Relaxed structures from a DFT study of these cases:
- solid Ti(C9H7)(NMe2)Cl2 (C9H7 has SMILES c1cc[c-]2cccc2c1); molecular crystal, 4 formula units per primitive cell
- gaseous Ti(C9H7)(NMe2)Cl2 (C9H7 has SMILES c1cc[c-]2cccc2c1); 4 formula units per primitive cell

They can include metastable forms, forms that only their symmetry keeps from distorting, and reference structures, such as a clean host or a free molecule. Many lattices were held, and may come from another functional.

The crystal (TiC11H13NCl2), relaxed in rev-vdW-DF2 with the lattice free:
{"group": "P2_12_12_1", "cell": {"a": 7.463, "b": 11.969, "c": 13.269}, "sites": [["C", "4a", 0.0028, 0.6991, 0.3448], ["C", "4a", 0.0074, 0.5657, 0.2175], ["C", "4a", 0.0726, 0.7864, 0.4056], ["C", "4a", 0.1146, 0.6471, 0.2691], ["C", "4a", 0.1169, 0.8274, 0.008], ["C", "4a", 0.1286, 0.0738, 0.5742], ["C", "4a", 0.1403, 0.2344, 0.8185], ["C", "4a", 0.1674, 0.0696, 0.2411], ["C", "4a", 0.1697, 0.1469, 0.1598], ["C", "4a", 0.203, 0.3206, 0.7591], ["C", "4a", 0.2472, 0.8195, 0.3905], ["Cl", "4a", 0.1699, 0.5506, 0.5292], ["Cl", "4a", 0.2103, 0.3685, 0.3174], ["H", "4a", 0.0023, 0.2051, 0.8102], ["H", "4a", 0.0135, 0.3271, 0.0387], ["H", "4a", 0.0301, 0.3258, 0.4992], ["H", "4a", 0.0536, 0.5105, 0.1578], ["H", "4a", 0.0696, 0.0728, 0.4976], ["H", "4a", 0.0768, 0.1487, 0.6132], ["H", "4a", 0.0801, 0.9999, 0.6149], ["H", "4a", 0.1175, 0.3618, 0.7033], ["H", "4a", 0.1586, 0.7478, 0.0436], ["H", "4a", 0.175, 0.8313, 0.9313], ["H", "4a", 0.1965, 0.1118, 0.9346], ["H", "4a", 0.2161, 0.832, 0.6125], ["H", "4a", 0.2216, 0.9837, 0.7644], ["N", "4a", 0.1775, 0.9228, 0.0683], ["Ti", "4a", 0.0245, 0.5003, 0.3837]]}

A free molecule (11 C, 2 Cl, 13 H, 1 N and 1 Ti atoms), relaxed in rev-vdW-DF2:
28
pbc="F F F"
H 1.272 -3.452 2.71
H 3.327 -2.071 2.678
H -0.907 -2.528 1.967
H 3.268 0.306 1.959
H -2.714 1.338 -0.773
H -3.134 0.35 -2.198
H -2.536 2.016 -2.415
H -1.209 2.432 0.523
H -2.171 -0.067 0.921
H 1.417 2.432 1.048
H 0.338 -0.088 -3.32
H -0.751 1.204 -3.883
H -1.363 -0.479 -3.671
Cl 2.103 1.408 -1.644
Cl 0.902 -1.928 -1.193
C 1.203 -2.414 2.382
C 2.384 -1.619 2.366
C -0.01 -1.905 1.978
C 2.36 -0.301 1.968
N -1.065 0.604 -1.873
C -2.422 1.101 -1.801
C -0.641 1.578 0.883
C -1.145 0.261 1.07
C 0.748 1.583 1.151
C -0.075 -0.551 1.564
C 1.117 0.269 1.587
C -0.69 0.295 -3.255
Ti 0.394 0.225 -0.732
